Relaxed structures from a DFT study of the step O-H* + HfBr4 → O-HfBr3* + HBr on hydroxylated monoclinic HfO2(-111), with 2.3 terminal OH and 2.3 bridging OH per nm²

They can include metastable forms, forms that only their symmetry keeps from distorting, and reference structures, such as a clean host or a free molecule. Many lattices were held, and may come from another functional. Learned potentials proposed many of the starting structures, and made any amorphous part.

A slab (3 Br, 11 H, 37 Hf and 78 O atoms), relaxed in r2SCAN+rVV10 with the first 45 atoms held:
129
Lattice="11.8704 0 0 -4.9449 11.0328 0 0 0 23" pbc="T T F"
H 5.751 0.775 4.754
H 0.148 4.439 4.75
H 6.411 8.122 4.751
O 6.536 0.742 5.306
O 0.933 4.409 5.303
O 7.196 8.091 5.304
H 7.313 2.317 5.539
H 1.708 5.995 5.537
H -3.897 9.674 5.537
O 7.827 3.063 5.944
O 2.221 6.74 5.943
O -3.384 10.418 5.944
O 10.59 0.437 6.467
O 4.985 4.115 6.467
O -0.62 7.793 6.467
O 4.18 0.523 6.641
O -1.425 4.201 6.641
O 4.84 7.878 6.641
Hf 9.5 2.307 7.013
Hf 3.895 5.984 7.013
Hf -1.71 9.662 7.013
O 1.743 1.992 7.059
O 8.008 5.67 7.058
O 2.403 9.348 7.057
Hf 6.26 0.164 7.235
Hf 3.756 2.563 7.218
Hf 0.655 3.841 7.234
Hf -1.849 6.241 7.217
Hf 6.92 7.519 7.234
Hf 4.416 9.918 7.217
O 8.253 0.694 7.278
O 2.648 4.372 7.278
O -2.957 8.05 7.277
Hf 0.508 0.409 7.537
Hf 6.774 4.087 7.537
Hf 1.168 7.764 7.537
O 5.817 2.116 7.938
O 0.213 5.793 7.937
O 6.478 9.47 7.937
O -0.556 2.245 8.128
O 5.71 5.923 8.128
O 0.104 9.6 8.128
O 8.502 3.201 8.478
O 2.897 6.879 8.478
O -2.708 10.556 8.478
O 3.708 2.777 9.178
O -1.912 6.446 9.182
O 4.372 10.141 9.198
O 6.63 0.151 9.549
O 1.004 3.825 9.517
O 7.272 7.522 9.544
O 0.205 0.29 9.695
O 6.476 3.986 9.692
O 0.862 7.657 9.684
Hf 5.506 1.98 10.04
Hf -0.116 5.649 10.033
Hf 6.133 9.347 10.067
O 4.22 0.418 10.318
Hf -0.27 2.279 10.292
O -1.386 4.091 10.348
Hf 6.001 5.97 10.307
O 4.873 7.766 10.339
Hf 0.393 9.641 10.28
O -1.597 9.043 10.435
O 9.633 1.677 10.461
Hf 8.508 3.506 10.514
O 4.032 5.363 10.452
Hf 2.901 7.168 10.496
Hf -2.694 10.863 10.486
Hf 2.754 3.796 10.717
Hf -2.853 7.462 10.73
Hf 8.383 0.107 10.779
O 1.767 1.804 11.076
O 8.022 5.489 11.12
O 2.43 9.147 11.098
O 1.623 5.615 11.225
O 7.244 1.961 11.256
O -3.982 9.304 11.302
O 4.541 2.993 11.578
O -1.066 6.68 11.579
O 5.22 10.273 11.687
O -0.269 2.575 12.311
O 6.028 6.347 12.346
O 0.39 9.94 12.295
O 3.152 7.16 12.646
O -2.361 10.917 12.632
O 8.798 3.562 12.676
O 2.415 3.649 12.806
O -3.174 7.366 12.849
O 8.027 0.015 12.853
Hf 1.469 1.713 13.233
Hf 2.108 9.046 13.225
Hf 7.716 5.409 13.314
O -0.019 5.076 13.445
O 5.609 1.416 13.47
Hf 7.599 1.958 13.546
Hf 4.489 3.206 13.538
Hf 1.957 5.59 13.53
Hf -1.103 6.888 13.54
Hf -3.531 9.341 13.451
O 0.264 0.095 13.595
O 6.495 3.8 13.735
O 0.891 7.452 13.738
Hf 5.154 10.628 13.712
Hf -1.265 3.49 13.779
Hf 4.893 7.086 13.811
Hf -0.566 10.869 13.775
O 4.056 5.21 14.05
O 9.668 1.614 14.125
O 6.364 8.754 14.05
O -1.515 8.947 14.067
O 3.923 8.997 14.118
O 3.268 1.665 14.308
O -2.328 5.362 14.325
O 0.42 2.713 14.818
O 1.085 10.084 14.824
O 6.755 6.43 14.895
H 1.611 10.833 15.228
H 0.94 3.442 15.253
O 1.703 4.993 15.443
O 7.317 1.327 15.455
O -3.505 9.132 15.583
H 8.075 1.253 16.044
H -2.64 9.013 15.99
H 2.437 5.064 16.061
Hf 6.725 8.019 16.096
Br 5.59 10.471 16.549
Br 4.267 7.159 16.606
Br 7.937 7.231 18.143

A slab (3 Br, 11 H, 37 Hf and 78 O atoms), relaxed in rev-vdW-DF2 with the first 45 atoms held:
129
Lattice="11.8704 0 0 -4.9449 11.0328 0 0 0 23" pbc="T T F"
H 5.751 0.775 4.754
H 0.148 4.439 4.75
H 6.411 8.122 4.751
O 6.536 0.742 5.306
O 0.933 4.409 5.303
O 7.196 8.091 5.304
H 7.313 2.317 5.539
H 1.708 5.995 5.537
H -3.897 9.674 5.537
O 7.827 3.063 5.944
O 2.221 6.74 5.943
O -3.384 10.418 5.944
O 10.59 0.437 6.467
O 4.985 4.115 6.467
O -0.62 7.793 6.467
O 4.18 0.523 6.641
O -1.425 4.201 6.641
O 4.84 7.878 6.641
Hf 9.5 2.307 7.013
Hf 3.895 5.984 7.013
Hf -1.71 9.662 7.013
O 1.743 1.992 7.059
O 8.008 5.67 7.058
O 2.403 9.348 7.057
Hf 6.26 0.164 7.235
Hf 3.756 2.563 7.218
Hf 0.655 3.841 7.234
Hf -1.849 6.241 7.217
Hf 6.92 7.519 7.234
Hf 4.416 9.918 7.217
O 8.253 0.694 7.278
O 2.648 4.372 7.278
O -2.957 8.05 7.277
Hf 0.508 0.409 7.537
Hf 6.774 4.087 7.537
Hf 1.168 7.764 7.537
O 5.817 2.116 7.938
O 0.213 5.793 7.937
O 6.478 9.47 7.937
O -0.556 2.245 8.128
O 5.71 5.923 8.128
O 0.104 9.6 8.128
O 8.502 3.201 8.478
O 2.897 6.879 8.478
O -2.708 10.556 8.478
O 3.704 2.776 9.192
O -1.917 6.445 9.195
O 4.368 10.141 9.212
O 1.008 3.826 9.53
O 6.633 0.152 9.564
O 7.275 7.524 9.558
O 0.204 0.286 9.711
O 6.476 3.982 9.707
O 0.861 7.653 9.699
Hf -0.115 5.648 10.047
Hf 5.506 1.979 10.054
Hf 6.131 9.346 10.084
O 4.216 0.417 10.338
Hf -0.267 2.279 10.315
Hf 6.003 5.969 10.33
Hf 0.395 9.641 10.303
O -1.389 4.089 10.368
O 4.869 7.763 10.357
O -1.598 9.037 10.449
O 9.634 1.671 10.479
Hf 8.503 3.498 10.532
O 4.032 5.357 10.467
Hf 2.895 7.161 10.515
Hf -2.7 10.855 10.505
Hf 2.753 3.79 10.749
Hf 8.382 0.101 10.812
Hf -2.854 7.456 10.761
O 1.765 1.801 11.108
O 8.021 5.484 11.15
O 2.427 9.144 11.129
O 7.239 1.953 11.292
O 1.617 5.608 11.262
O -3.987 9.296 11.34
O 4.546 2.988 11.613
O -1.062 6.675 11.614
O 5.219 10.261 11.725
O -0.279 2.567 12.348
O 0.379 9.934 12.331
O 6.022 6.341 12.382
O 8.799 3.555 12.712
O 3.156 7.155 12.681
O -2.361 10.911 12.668
O 8.026 0.006 12.899
O 2.416 3.643 12.851
O -3.177 7.355 12.893
Hf 1.467 1.704 13.279
Hf 2.105 9.038 13.269
Hf 7.716 5.4 13.359
O 5.609 1.404 13.514
O -0.018 5.064 13.489
Hf -3.535 9.332 13.506
O 0.259 0.088 13.646
Hf 7.599 1.951 13.603
Hf 4.486 3.194 13.586
Hf 1.96 5.586 13.586
Hf -1.106 6.875 13.586
Hf -1.266 3.478 13.838
O 6.493 3.793 13.794
O 0.89 7.445 13.8
Hf 5.147 10.615 13.765
Hf -0.57 10.856 13.834
Hf 4.896 7.08 13.868
O 4.054 5.203 14.118
O 6.359 8.745 14.106
O -1.518 8.934 14.129
O 9.663 1.605 14.197
O 3.912 8.985 14.192
O 3.264 1.653 14.374
O -2.33 5.35 14.392
O 0.423 2.703 14.88
O 1.085 10.074 14.886
O 6.757 6.416 14.953
H 0.948 3.447 15.317
H 1.616 10.837 15.295
O 7.304 1.312 15.523
O 1.692 4.979 15.509
O -3.507 9.133 15.653
H 8.067 1.233 16.122
H 2.429 5.048 16.141
H -2.628 9.01 16.053
Hf 6.725 7.999 16.177
Br 5.601 10.468 16.612
Br 4.258 7.16 16.687
Br 7.958 7.194 18.211

A slab (3 Br, 11 H, 37 Hf and 78 O atoms), relaxed in PBEsol with the first 45 atoms held:
129
Lattice="11.8704 0 0 -4.9449 11.0328 0 0 0 23" pbc="T T F"
H 5.751 0.775 4.754
H 0.148 4.439 4.75
H 6.411 8.122 4.751
O 6.536 0.742 5.306
O 0.933 4.409 5.303
O 7.196 8.091 5.304
H 7.313 2.317 5.539
H 1.708 5.995 5.537
H -3.897 9.674 5.537
O 7.827 3.063 5.944
O 2.221 6.74 5.943
O -3.384 10.418 5.944
O 10.59 0.437 6.467
O 4.985 4.115 6.467
O -0.62 7.793 6.467
O 4.18 0.523 6.641
O -1.425 4.201 6.641
O 4.84 7.878 6.641
Hf 9.5 2.307 7.013
Hf 3.895 5.984 7.013
Hf -1.71 9.662 7.013
O 1.743 1.992 7.059
O 8.008 5.67 7.058
O 2.403 9.348 7.057
Hf 6.26 0.164 7.235
Hf 3.756 2.563 7.218
Hf 0.655 3.841 7.234
Hf -1.849 6.241 7.217
Hf 6.92 7.519 7.234
Hf 4.416 9.918 7.217
O 8.253 0.694 7.278
O 2.648 4.372 7.278
O -2.957 8.05 7.277
Hf 0.508 0.409 7.537
Hf 6.774 4.087 7.537
Hf 1.168 7.764 7.537
O 5.817 2.116 7.938
O 0.213 5.793 7.937
O 6.478 9.47 7.937
O -0.556 2.245 8.128
O 5.71 5.923 8.128
O 0.104 9.6 8.128
O 8.502 3.201 8.478
O 2.897 6.879 8.478
O -2.708 10.556 8.478
O 3.709 2.778 9.179
O -1.91 6.453 9.182
O 4.372 10.141 9.198
O 6.63 0.155 9.55
O 1.004 3.828 9.518
O 7.271 7.524 9.547
O 0.208 0.291 9.692
O 6.48 3.986 9.691
O 0.865 7.657 9.683
Hf 5.505 1.976 10.035
Hf -0.117 5.646 10.028
Hf 6.132 9.344 10.063
O 4.217 0.419 10.315
Hf -0.266 2.282 10.291
O -1.389 4.09 10.34
Hf 6.004 5.973 10.31
O 4.871 7.765 10.339
Hf 0.397 9.645 10.28
O -1.595 9.045 10.44
O 9.634 1.68 10.465
Hf 8.504 3.505 10.515
O 4.033 5.366 10.457
Hf 2.896 7.169 10.499
Hf -2.699 10.862 10.49
Hf 2.755 3.8 10.721
Hf -2.852 7.469 10.736
Hf 8.387 0.11 10.782
O 1.762 1.805 11.081
O 8.02 5.49 11.124
O 2.423 9.149 11.102
O 1.621 5.614 11.231
O 7.244 1.958 11.263
O -3.982 9.303 11.302
O 4.545 2.993 11.575
O -1.068 6.674 11.577
O 5.221 10.274 11.683
O -0.274 2.586 12.31
O 0.386 9.954 12.294
O 6.025 6.342 12.351
O 3.149 7.163 12.65
O -2.365 10.917 12.638
O 8.796 3.562 12.678
O 2.419 3.653 12.804
O 8.034 0.016 12.85
O -3.171 7.369 12.851
Hf 1.465 1.716 13.238
Hf 2.1 9.051 13.232
Hf 7.714 5.406 13.314
O 5.612 1.423 13.484
Hf 7.603 1.959 13.541
Hf 4.486 3.204 13.534
O -0.017 5.084 13.458
Hf 1.96 5.596 13.524
Hf -1.107 6.886 13.537
Hf -3.53 9.345 13.458
O 0.26 0.099 13.604
O 6.497 3.797 13.749
O 0.889 7.453 13.747
Hf 5.15 10.626 13.71
Hf -1.26 3.489 13.788
Hf 4.891 7.088 13.819
Hf -0.563 10.869 13.784
O 6.36 8.759 14.05
O 9.664 1.617 14.143
O 4.051 5.212 14.059
O -1.517 8.948 14.084
O 3.921 8.997 14.119
O 3.27 1.669 14.304
O -2.327 5.362 14.322
O 0.432 2.735 14.812
O 1.093 10.102 14.815
O 6.759 6.432 14.896
H 0.968 3.509 15.222
H 1.637 10.899 15.198
O 7.317 1.237 15.436
O 1.697 4.941 15.431
O -3.507 9.13 15.588
H 8.1 1.123 16.004
H 2.456 4.979 16.039
H -2.617 8.994 15.96
Hf 6.719 8.022 16.096
Br 5.582 10.458 16.536
Br 4.266 7.162 16.591
Br 7.875 7.269 18.179
